Relaxed structures: I41/amd Sn(100) on Pmmn Ag3Sn(100)

5 cells of Sn(100) on 3 of Ag3Sn(100), with [010] along [010]; the film is strained by +3.2% and −2.7% in the plane and −0.3% along its normal. The learned potential PET-MAD placed the film on the substrate, for up to three pairs of terminations. DFT then relaxed up to 6 Å on each side of the interface, with the rest of the substrate held and the rest of the film rigid, and the same atoms of each slab alone.

The interface (Ag45Sn55), relaxed in r2SCAN+rVV10:
100
Lattice="0 6.0215 0 -15.4955 0 0 0 0 34.56" pbc="T T F"
Sn -14.597 0.003 6.783
Sn -9.432 0.003 6.783
Sn -4.267 0.003 6.783
Ag -12.048 1.488 7.04
Ag -6.883 1.488 7.04
Ag -1.718 1.488 7.04
Ag -14.592 3.01 7.025
Ag -9.427 3.01 7.025
Ag -4.262 3.01 7.025
Ag -12.048 4.535 7.04
Ag -6.883 4.535 7.04
Ag -1.718 4.535 7.04
Ag -11.184 0.001 9.388
Ag -6.019 0.001 9.388
Ag -0.854 0.001 9.388
Ag -13.785 1.463 9.381
Ag -8.62 1.463 9.381
Ag -3.455 1.463 9.381
Sn -11.222 3.013 9.4
Sn -6.057 3.013 9.4
Sn -0.892 3.013 9.4
Ag -13.788 4.561 9.381
Ag -8.623 4.561 9.381
Ag -3.458 4.561 9.381
Sn -14.627 0 11.789
Sn -9.462 0 11.789
Sn -4.296 0 11.789
Ag -12.071 1.506 11.789
Ag -6.905 1.506 11.789
Ag -1.74 1.506 11.789
Ag -14.601 3.011 11.789
Ag -9.436 3.011 11.789
Ag -4.271 3.011 11.789
Ag -12.071 4.516 11.789
Ag -6.905 4.516 11.789
Ag -1.74 4.516 11.789
Ag -13.761 1.487 14.161
Ag -8.588 1.496 14.186
Ag -3.439 1.497 14.157
Sn -11.205 3.007 14.155
Sn -6.046 3.009 14.178
Sn -0.876 3.008 14.161
Ag -13.762 4.525 14.161
Ag -8.588 4.518 14.187
Ag -3.44 4.519 14.158
Ag -11.22 6.017 14.154
Ag -6.091 6.019 14.193
Ag -0.912 6.019 14.181
Ag -12.072 1.492 16.549
Ag -14.601 3.003 16.514
Ag -9.489 3.005 16.535
Ag -4.274 3.004 16.512
Ag -12.072 4.512 16.549
Sn -14.622 6.015 16.54
Sn -9.473 6.016 16.538
Sn -4.283 6.016 16.513
Ag -6.916 1.525 16.645
Ag -1.712 1.508 16.571
Ag -6.913 4.492 16.645
Ag -1.713 4.501 16.572
Sn -2.504 2.995 19.031
Sn -11.744 2.996 19.058
Sn -5.578 2.992 19.123
Sn -11.947 6.007 19.185
Sn -2.62 6.005 19.217
Sn -8.639 2.992 19.257
Sn -5.783 6.003 19.252
Sn -14.856 2.995 19.358
Sn -15.026 6.005 19.521
Sn -8.874 6.003 19.493
Sn -10.441 2.988 22.044
Sn -1.154 2.989 21.99
Sn -13.511 2.99 22.125
Sn -7.324 2.988 22.069
Sn -4.235 2.986 22.085
Sn -13.371 6.001 22.141
Sn -4.106 5.998 22.078
Sn -10.337 5.998 22.174
Sn -7.187 5.999 22.169
Sn -1.047 6 22.187
Sn -14.851 2.987 24.966
Sn -11.752 2.987 24.966
Sn -8.653 2.987 24.966
Sn -5.554 2.987 24.966
Sn -2.455 2.987 24.966
Sn -15.125 6.002 24.968
Sn -12.026 6.002 24.968
Sn -8.927 6.002 24.968
Sn -5.828 6.002 24.968
Sn -2.728 6.002 24.968
Sn -13.483 3 27.731
Sn -10.384 3 27.731
Sn -7.285 3 27.731
Sn -4.186 3 27.731
Sn -1.087 3 27.731
Sn -13.421 6.008 27.733
Sn -10.321 6.008 27.733
Sn -7.222 6.008 27.733
Sn -4.123 6.008 27.733
Sn -1.024 6.008 27.733

The strained slab of I41/amd Sn(100) alone (Sn40), relaxed in r2SCAN+rVV10:
40
Lattice="0 6.0215 0 -15.4955 0 0 0 0 21.6" pbc="T T F"
Sn -15.005 2.998 6.62
Sn -11.906 2.998 6.621
Sn -8.807 2.997 6.62
Sn -5.708 2.998 6.621
Sn -2.609 2.998 6.62
Sn -14.998 6.008 6.621
Sn -11.899 6.008 6.62
Sn -8.8 6.008 6.622
Sn -5.701 6.008 6.62
Sn -2.602 6.008 6.621
Sn -13.488 2.99 9.327
Sn -10.389 2.99 9.326
Sn -7.29 2.99 9.326
Sn -4.191 2.99 9.328
Sn -1.092 2.99 9.326
Sn -13.415 6.001 9.327
Sn -10.316 6.001 9.328
Sn -7.216 6 9.328
Sn -4.118 6.001 9.327
Sn -1.018 6.001 9.328
Sn -14.852 2.985 12.279
Sn -11.753 2.985 12.279
Sn -8.654 2.985 12.279
Sn -5.555 2.985 12.279
Sn -2.456 2.985 12.279
Sn -15.125 6 12.281
Sn -12.026 6 12.281
Sn -8.927 6 12.281
Sn -5.828 6 12.281
Sn -2.729 6 12.281
Sn -13.484 2.998 15.044
Sn -10.385 2.998 15.044
Sn -7.286 2.998 15.044
Sn -4.186 2.998 15.044
Sn -1.087 2.998 15.044
Sn -13.421 6.006 15.046
Sn -10.322 6.006 15.046
Sn -7.223 6.006 15.046
Sn -4.124 6.006 15.046
Sn -1.025 6.006 15.046
